Relaxed structures: I4/mcm CuAl2(110) on C2/m Pt3Si(11-1)

4 cells of CuAl2(110) on 3 of Pt3Si(11-1), with [001] along [011]; the film is strained by +0.1% and −1.3% in the plane and +0.6% along its normal. The learned potential PET-MAD placed the film on the substrate, for up to three pairs of terminations. DFT then relaxed up to 6 Å on each side of the interface, with the rest of the substrate held and the rest of the film rigid, and the same atoms of each slab alone.

The interface (48 Al, 24 Cu, 54 Pt and 18 Si atoms), relaxed in r2SCAN+rVV10:
144
Lattice="8.1738 4.8663 0 -8.2945 4.8663 0 0 0 38.4" pbc="T T F"
Pt -5.991 5.303 7.074
Pt -0.501 5.303 7.074
Pt 4.988 5.303 7.074
Si 1.186 2.482 7.34
Pt -3.191 4.627 7.294
Pt 2.299 4.627 7.294
Si -1.619 7.348 7.34
Si 3.87 7.348 7.34
Pt -0.506 9.493 7.294
Pt -1.231 2.485 7.53
Pt -4.036 7.351 7.53
Pt 1.454 7.352 7.53
Si -7.232 4.311 9.142
Si -1.742 4.311 9.142
Si 3.747 4.311 9.142
Pt -4.893 3.842 9.307
Pt 0.596 3.842 9.307
Pt 6.086 3.842 9.307
Pt 2.306 1.595 9.477
Pt -0.499 6.461 9.477
Pt 4.991 6.461 9.477
Pt -0.474 1.266 9.98
Pt -3.279 6.133 9.98
Pt 2.21 6.133 9.98
Pt -2.763 3.638 11.222
Pt 2.727 3.638 11.222
Pt -0.078 8.504 11.222
Pt -5.592 3.337 11.839
Pt -0.103 3.337 11.839
Pt 5.387 3.337 11.839
Si -4.38 5.447 11.916
Si 1.109 5.447 11.916
Si 6.599 5.447 11.916
Pt 1.542 1.043 12.031
Pt -1.263 5.91 12.031
Pt 4.226 5.91 12.031
Pt -1.891 2.229 13.66
Pt 3.599 2.229 13.66
Pt 0.794 7.096 13.66
Si -4.263 2.692 13.774
Si 1.226 2.692 13.774
Pt -3.052 4.8 13.809
Pt 2.464 4.795 13.786
Pt 7.932 4.816 13.821
Si -1.579 7.558 13.774
Pt -5.849 4.511 14.422
Pt -0.39 4.484 14.424
Pt 5.112 4.532 14.498
Pt 0.149 2.001 15.74
Pt -2.726 6.848 15.713
Pt 2.845 6.774 15.7
Pt -2.593 1.787 16.283
Pt -3.763 4.249 16.342
Pt 1.842 4.255 16.311
Pt -0.049 6.36 16.343
Pt -5.458 6.545 16.28
Si 1.209 8.468 16.257
Pt -1.077 9.019 16.337
Si 4.149 3.75 16.564
Si -1.305 3.888 16.583
Si 6.68 5.66 18.037
Pt -7.403 5.263 18.105
Si -4.785 5.451 18.218
Si 1.421 5.624 18.199
Pt -2.371 5.67 18.192
Pt 3.834 5.543 18.287
Pt 2.686 8.002 18.262
Pt 0.441 3.402 18.441
Pt 5.726 3.52 18.695
Pt -0.083 7.313 18.986
Pt -2.121 2.836 19.262
Al 3.62 3.665 19.912
Al -0.792 5.151 19.932
Pt 2.39 1.577 20.125
Al -0.143 1.387 20.192
Al 1.393 8.722 20.33
Al -4.263 2.937 20.436
Al 5.394 5.531 20.393
Al -3.374 6.019 20.495
Al 1.146 3.757 20.806
Al -1.453 8.01 21.15
Cu 0.605 6.578 21.7
Al -1.498 3.087 21.788
Al 2.834 5.515 21.875
Al -5.557 5.422 22.301
Cu -1.472 5.591 22.336
Cu 4.855 4.264 22.439
Cu 6.913 5.439 22.361
Cu 0.669 1.966 22.504
Cu 2.814 3.047 22.472
Cu -3.476 4.272 22.51
Cu 2.585 7.855 22.469
Al 0.434 8.874 23.191
Al 0.593 4.417 23.307
Al 4.808 6.71 23.275
Al -3.362 6.796 23.292
Al -0.79 6.693 24.545
Al 2.09 1.776 24.617
Al -0.734 1.867 24.572
Al -4.902 4.248 24.618
Al -2.056 4.229 24.551
Al 6.216 4.218 24.556
Al 3.394 4.322 24.564
Al 2.001 6.637 24.552
Al 0.644 4.231 25.892
Al -3.504 6.664 25.892
Al 4.731 6.664 25.892
Al 0.583 9.097 25.892
Cu 0.674 1.799 26.67
Cu 2.718 3.015 26.678
Cu -3.473 4.232 26.67
Cu 4.761 4.232 26.67
Cu -1.43 5.449 26.678
Cu 6.805 5.449 26.678
Cu 0.614 6.665 26.67
Cu 2.657 7.882 26.678
Al -1.4 3.015 27.439
Al -5.547 5.449 27.439
Al 2.687 5.449 27.439
Al -1.46 7.882 27.439
Al 0.036 0.55 28.773
Al -4.111 2.983 28.773
Al 1.308 3.047 28.772
Al 4.123 2.983 28.773
Al -0.024 5.416 28.773
Al -2.839 5.48 28.772
Al 5.395 5.48 28.772
Al 1.248 7.913 28.772
Al -1.4 3.012 30.158
Al -5.548 5.445 30.158
Al 2.687 5.445 30.158
Al -1.461 7.878 30.158
Cu 0.674 1.795 30.893
Cu 2.716 3.013 30.872
Cu -3.473 4.229 30.893
Cu 4.761 4.229 30.893
Cu -1.431 5.446 30.872
Cu 6.803 5.446 30.872
Cu 0.614 6.662 30.893
Cu 2.656 7.879 30.872
Al 0.64 4.229 31.342
Al -3.507 6.662 31.342
Al 4.727 6.662 31.342
Al 0.58 9.096 31.342

The strained slab of I4/mcm CuAl2(110) alone (48 Al and 24 Cu atoms), relaxed in r2SCAN+rVV10:
72
Lattice="8.1738 4.8663 0 -8.2945 4.8663 0 0 0 25.6" pbc="T T F"
Al 0.016 0.581 7.284
Al -4.131 3.014 7.285
Al 4.103 3.014 7.284
Al 1.334 3.084 7.284
Al -0.044 5.447 7.285
Al -2.813 5.517 7.285
Al 5.421 5.517 7.284
Al 1.273 7.95 7.285
Al -1.399 3.049 8.542
Al -5.546 5.482 8.542
Al 2.688 5.483 8.543
Al -1.459 7.916 8.542
Cu 0.675 1.833 9.439
Cu 2.719 3.049 9.441
Cu -3.472 4.266 9.439
Cu 4.762 4.266 9.439
Cu -1.429 5.483 9.441
Cu 6.805 5.482 9.441
Cu 0.615 6.699 9.439
Cu 2.658 7.916 9.442
Al 0.645 4.266 10.14
Al -3.502 6.699 10.14
Al 4.732 6.699 10.14
Al 0.584 9.132 10.14
Al 2.087 1.779 11.547
Al -0.734 1.886 11.548
Al -2.06 4.213 11.547
Al 6.174 4.213 11.547
Al -4.882 4.319 11.548
Al 3.353 4.319 11.547
Al 2.027 6.646 11.547
Al -0.795 6.752 11.548
Al 0.648 4.264 12.863
Al -3.499 6.697 12.863
Al 4.735 6.697 12.863
Al 0.588 9.131 12.863
Cu 0.678 1.833 13.641
Cu 2.722 3.049 13.65
Cu -3.469 4.266 13.641
Cu 4.765 4.266 13.641
Cu -1.425 5.482 13.65
Cu 6.809 5.482 13.65
Cu 0.618 6.699 13.641
Cu 2.662 7.915 13.65
Al -1.396 3.049 14.41
Al -5.543 5.482 14.41
Al 2.691 5.482 14.41
Al -1.456 7.915 14.41
Al 0.04 0.584 15.744
Al -4.107 3.017 15.744
Al 4.127 3.017 15.744
Al 1.312 3.08 15.744
Al -0.02 5.45 15.744
Al -2.835 5.513 15.744
Al 5.399 5.513 15.744
Al 1.252 7.947 15.744
Al -1.396 3.045 17.13
Al -5.543 5.479 17.13
Al 2.691 5.479 17.13
Al -1.456 7.912 17.13
Cu 2.72 3.046 17.844
Cu -1.427 5.479 17.844
Cu 6.807 5.479 17.844
Cu 2.66 7.912 17.844
Cu 0.678 1.829 17.864
Cu -3.469 4.262 17.864
Cu 4.765 4.262 17.864
Cu 0.618 6.695 17.864
Al 0.645 4.263 18.314
Al -3.503 6.696 18.314
Al 4.732 6.696 18.314
Al 0.584 9.129 18.314

The interface (48 Al, 24 Cu, 54 Pt and 18 Si atoms), relaxed in r2SCAN+rVV10:
144
Lattice="8.1738 4.8663 0 -8.2945 4.8663 0 0 0 38.4" pbc="T T F"
Pt 0.743 0.55 7.089
Pt -2.062 5.416 7.089
Pt 3.427 5.416 7.089
Si -1.492 1.022 7.222
Si -4.297 5.888 7.222
Si 1.193 5.888 7.222
Pt -0.17 3.171 7.412
Pt 5.319 3.171 7.412
Pt 2.514 8.038 7.412
Pt -2.956 2.888 7.562
Pt 2.534 2.888 7.562
Pt -0.271 7.754 7.562
Pt -5.622 5.319 9.088
Pt -0.133 5.319 9.088
Pt 5.357 5.319 9.088
Si 1.076 2.346 9.409
Si -1.729 7.213 9.409
Si 3.76 7.213 9.409
Pt -0.077 0.145 9.643
Pt -2.882 5.011 9.643
Pt 2.607 5.011 9.643
Pt -1.321 2.687 9.905
Pt 4.169 2.687 9.905
Pt 1.364 7.553 9.905
Pt -4.73 3.845 11.347
Pt 0.76 3.845 11.347
Pt 6.249 3.845 11.347
Pt 2.315 1.568 11.598
Si -7.109 4.335 11.596
Si -1.62 4.335 11.596
Si 3.87 4.335 11.596
Pt -0.49 6.434 11.598
Pt 4.999 6.434 11.598
Pt -0.464 1.307 12.167
Pt -3.269 6.173 12.167
Pt 2.221 6.173 12.167
Pt -2.805 3.602 13.453
Pt 2.685 3.602 13.453
Pt -0.12 8.469 13.453
Pt -0.123 3.307 13.917
Pt 5.411 3.334 14.02
Si -4.463 5.36 13.992
Si 1.128 5.389 14.148
Si 6.621 5.442 14.141
Pt -1.226 5.886 14.076
Pt 2.557 8.144 14.128
Pt 1.56 1.115 14.174
Pt 4.239 5.89 14.207
Pt -4.678 6.884 15.842
Pt 0.412 7.173 15.812
Pt -2.001 2.227 15.947
Pt -2.86 4.804 15.934
Pt 2.575 4.574 16.023
Pt -0.115 0.25 16.1
Si -2.014 7.173 16.078
Si 3.83 7.337 16.086
Si 1.206 2.333 16.328
Pt -0.165 4.287 16.403
Pt 5.388 4.507 16.591
Pt -5.432 4.43 16.854
Si 0.711 8.507 17.775
Pt 2.327 6.645 17.859
Si 3.598 4.373 18.196
Si -2.401 4.793 18.181
Pt -0.491 6.251 18.314
Pt -3.235 7.263 18.319
Pt 1.05 1.126 18.504
Pt -1.102 2.882 18.614
Pt 1.339 4.038 18.808
Pt 4.925 6.094 19.115
Pt -4.425 5.082 19.485
Pt -0.5 8.557 19.833
Al 2.869 2.534 19.97
Al 3.069 7.652 19.965
Al 5.319 3.911 20.226
Al -1.016 1.123 20.299
Al 1.092 5.984 20.258
Al -2.624 3.455 20.432
Al -1.722 6.312 20.477
Al -6.638 5.046 20.752
Al 0.231 3.438 21.152
Al 4.235 5.864 21.683
Al -4.106 5.77 21.899
Al 0.005 8.171 22.2
Cu 4.151 3.409 22.349
Cu 2.135 6.976 22.313
Cu 2.122 2.171 22.436
Cu -1.958 4.614 22.442
Cu 0.094 1.035 22.544
Cu -4.022 3.354 22.542
Cu 6.241 4.606 22.512
Cu 0.064 5.727 22.475
Al -1.931 2.209 23.235
Al 2.12 4.566 23.225
Al -2.117 7.003 23.323
Al -6.084 4.578 23.374
Al 0.768 2.247 24.633
Al 3.552 2.16 24.57
Al -0.58 4.544 24.602
Al 4.82 4.628 24.595
Al -3.386 4.668 24.598
Al 0.749 7.017 24.594
Al 3.527 6.956 24.601
Al -0.616 9.413 24.628
Al -1.924 2.179 25.926
Al -6.071 4.612 25.926
Al 2.163 4.612 25.926
Al -1.984 7.045 25.926
Cu 0.15 0.964 26.712
Cu 2.193 2.181 26.704
Cu -3.997 3.397 26.712
Cu 4.237 3.397 26.712
Cu -1.954 4.614 26.704
Cu 6.28 4.614 26.704
Cu 0.089 5.83 26.712
Cu 2.133 7.047 26.704
Al 0.119 3.397 27.473
Al -4.028 5.83 27.473
Al 4.206 5.83 27.473
Al 0.059 8.263 27.473
Al 1.555 0.932 28.807
Al -1.26 0.995 28.806
Al -5.407 3.428 28.806
Al -2.592 3.365 28.807
Al 2.827 3.428 28.806
Al 5.642 3.365 28.807
Al 1.495 5.798 28.807
Al -1.32 5.861 28.806
Al 0.119 3.393 30.192
Al -4.028 5.827 30.192
Al 4.206 5.827 30.192
Al 0.059 8.26 30.192
Cu 0.148 0.961 30.906
Cu 2.193 2.177 30.927
Cu -3.999 3.394 30.906
Cu 4.235 3.394 30.906
Cu -1.954 4.61 30.927
Cu 6.28 4.61 30.927
Cu 0.088 5.827 30.906
Cu 2.133 7.043 30.927
Al -1.927 2.178 31.376
Al -6.075 4.611 31.376
Al 2.16 4.611 31.376
Al -1.988 7.044 31.376

The interface (48 Al, 24 Cu, 54 Pt and 18 Si atoms), relaxed in r2SCAN+rVV10:
144
Lattice="8.1738 4.8663 0 -8.2945 4.8663 0 0 0 38.4" pbc="T T F"
Pt -5.991 5.303 7.028
Pt -0.501 5.303 7.028
Pt 4.988 5.303 7.028
Pt -3.191 4.627 7.247
Pt 2.299 4.627 7.247
Pt -0.506 9.493 7.247
Si 1.186 2.482 7.294
Si -1.619 7.348 7.294
Si 3.87 7.348 7.294
Pt -1.231 2.485 7.484
Pt -4.036 7.351 7.484
Pt 1.454 7.352 7.484
Si -7.232 4.311 9.096
Si -1.742 4.311 9.096
Si 3.747 4.311 9.096
Pt -4.893 3.842 9.26
Pt 0.596 3.842 9.26
Pt 6.086 3.842 9.26
Pt 2.306 1.595 9.43
Pt -0.499 6.461 9.43
Pt 4.991 6.461 9.43
Pt -0.474 1.266 9.933
Pt -3.279 6.133 9.933
Pt 2.21 6.133 9.933
Pt -2.763 3.638 11.176
Pt 2.727 3.638 11.176
Pt -0.078 8.504 11.176
Pt -5.592 3.337 11.793
Pt -0.103 3.337 11.793
Pt 5.387 3.337 11.793
Si -4.38 5.447 11.87
Si 1.109 5.447 11.87
Si 6.599 5.447 11.87
Pt 1.542 1.043 11.984
Pt -1.263 5.91 11.984
Pt 4.226 5.91 11.984
Pt -1.891 2.229 13.613
Pt 3.599 2.229 13.613
Pt 0.794 7.096 13.613
Si -4.263 2.692 13.728
Si 1.226 2.692 13.728
Si -1.579 7.558 13.728
Pt -3.077 4.765 13.77
Pt 2.453 4.809 13.762
Pt 7.944 4.84 13.798
Pt 5.13 4.528 14.348
Pt -0.354 4.55 14.254
Pt -5.843 4.503 14.418
Pt -2.668 6.715 15.617
Pt -0.022 2.259 15.696
Pt 2.84 6.847 15.714
Pt 0.033 6.383 16.181
Pt -5.453 6.514 16.243
Pt -2.644 1.641 16.348
Pt 1.856 4.235 16.321
Si 1.205 8.549 16.316
Pt -1.178 9.021 16.278
Si 4.185 3.777 16.353
Si -1.376 4.254 16.419
Pt -3.699 4.242 16.528
Si -0.253 1.019 17.597
Pt 3.689 5.313 18.188
Si 1.27 5.692 18.156
Pt 0.009 3.598 18.313
Pt -6.452 4.948 18.273
Si -4.208 5.833 18.281
Pt -2.879 7.803 18.257
Pt -0.206 7.714 18.53
Al -3.259 2.776 18.585
Pt -2.149 5.068 19.209
Pt 2.57 2.706 19.251
Pt 6.43 5.479 19.362
Pt 2.464 7.503 19.427
Al 0.457 1.63 20.089
Al 4.49 4.079 20.293
Al 0.267 6.415 20.517
Cu -1.708 2.89 20.679
Cu -3.748 6.48 20.738
Cu -5.714 5.171 20.787
Cu 2.403 5.192 20.753
Cu 4.434 6.507 20.843
Cu -1.729 7.753 20.804
Cu 0.354 8.945 20.768
Cu 0.356 4.016 20.851
Al 2.475 2.791 21.734
Al -1.867 5.164 21.674
Al 6.568 5.319 21.795
Al 2.502 7.753 21.828
Al -0.281 2.783 22.903
Al -3.054 2.872 22.924
Al -4.401 5.237 22.928
Al 3.827 5.224 22.917
Al -7.192 5.307 22.892
Al 1.02 5.3 22.919
Al -3.121 7.731 22.9
Al -0.311 7.685 22.929
Al 2.472 2.844 24.327
Al -1.697 5.277 24.303
Al 6.547 5.287 24.365
Al 2.397 7.714 24.406
Cu -1.664 2.855 25.035
Cu 0.383 4.054 25.016
Cu -5.81 5.29 25.035
Cu 2.432 5.269 25.016
Cu -3.762 6.495 25.039
Cu -1.717 7.706 25.016
Cu 0.321 8.937 25.04
Cu 4.474 6.491 25.059
Al 0.416 1.629 25.807
Al -3.731 4.062 25.807
Al 4.503 4.062 25.807
Al 0.356 6.496 25.807
Al -2.288 1.583 27.131
Al -6.435 4.016 27.131
Al 1.799 4.016 27.131
Al -1.035 4.116 27.13
Al -2.348 6.449 27.131
Al -5.182 6.549 27.13
Al 3.052 6.549 27.13
Al -1.095 8.982 27.13
Al 0.408 1.631 28.525
Al -3.739 4.064 28.525
Al 4.495 4.064 28.525
Al 0.348 6.497 28.525
Cu -1.662 2.849 29.239
Cu 0.381 4.066 29.231
Cu -5.81 5.282 29.239
Cu 2.425 5.282 29.239
Cu -3.766 6.499 29.231
Cu 4.468 6.499 29.231
Cu -1.723 7.715 29.239
Cu 0.321 8.932 29.231
Al 2.453 2.847 30.151
Al -1.694 5.28 30.151
Al 6.54 5.28 30.151
Al 2.392 7.713 30.151
Al -0.265 2.823 31.384
Al -3.061 2.873 31.383
Al -7.208 5.306 31.383
Al -4.412 5.257 31.384
Al 1.026 5.306 31.383
Al 3.822 5.257 31.384
Al -3.121 7.739 31.383
Al -0.325 7.69 31.384

The strained slab of I4/mcm CuAl2(110) alone (48 Al and 24 Cu atoms), relaxed in r2SCAN+rVV10:
72
Lattice="8.1738 4.8663 0 -8.2945 4.8663 0 0 0 25.6" pbc="T T F"
Al 0.435 1.654 7.235
Al -3.712 4.087 7.234
Al 4.522 4.087 7.234
Al 0.375 6.521 7.234
Cu -1.639 2.871 7.742
Cu 0.405 4.087 7.73
Cu -5.786 5.304 7.742
Cu 2.448 5.304 7.742
Cu -3.742 6.52 7.73
Cu 4.492 6.52 7.729
Cu -1.699 7.737 7.742
Cu 0.345 8.954 7.73
Al 2.478 2.87 8.476
Al -1.669 5.304 8.476
Al 6.565 5.303 8.476
Al 2.418 7.737 8.477
Al -0.242 2.833 9.852
Al -3.035 2.909 9.852
Al -7.183 5.343 9.852
Al -4.388 5.266 9.852
Al 1.051 5.343 9.852
Al 3.845 5.266 9.852
Al -0.302 7.699 9.852
Al -3.096 7.776 9.852
Al 2.478 2.871 11.191
Al -1.669 5.305 11.19
Al 6.565 5.304 11.19
Al 2.418 7.738 11.191
Cu -1.639 2.871 11.956
Cu 0.404 4.088 11.968
Cu -5.785 5.304 11.956
Cu 2.448 5.304 11.956
Cu -3.743 6.521 11.968
Cu 4.492 6.521 11.968
Cu -1.699 7.737 11.956
Cu 0.344 8.954 11.968
Al 0.436 1.654 12.735
Al -3.712 4.087 12.735
Al 4.523 4.087 12.735
Al 0.375 6.52 12.735
Al -2.268 1.607 14.059
Al -6.415 4.041 14.059
Al 1.819 4.041 14.059
Al -1.016 4.14 14.057
Al -2.328 6.474 14.059
Al -5.163 6.573 14.057
Al 3.071 6.573 14.057
Al -1.076 9.007 14.057
Al 0.428 1.656 15.453
Al -3.72 4.089 15.453
Al 4.514 4.089 15.453
Al 0.367 6.522 15.453
Cu -1.643 2.873 16.167
Cu 0.401 4.09 16.158
Cu -5.79 5.307 16.167
Cu 2.444 5.307 16.167
Cu -3.747 6.523 16.158
Cu 4.487 6.523 16.158
Cu -1.703 7.74 16.167
Cu 0.34 8.957 16.158
Al 2.472 2.872 17.079
Al -1.675 5.305 17.079
Al 6.559 5.305 17.079
Al 2.412 7.738 17.079
Al -0.245 2.848 18.312
Al -3.041 2.897 18.311
Al -7.189 5.331 18.311
Al -4.393 5.281 18.312
Al 1.046 5.331 18.311
Al 3.842 5.281 18.312
Al -0.306 7.714 18.312
Al -3.102 7.764 18.311
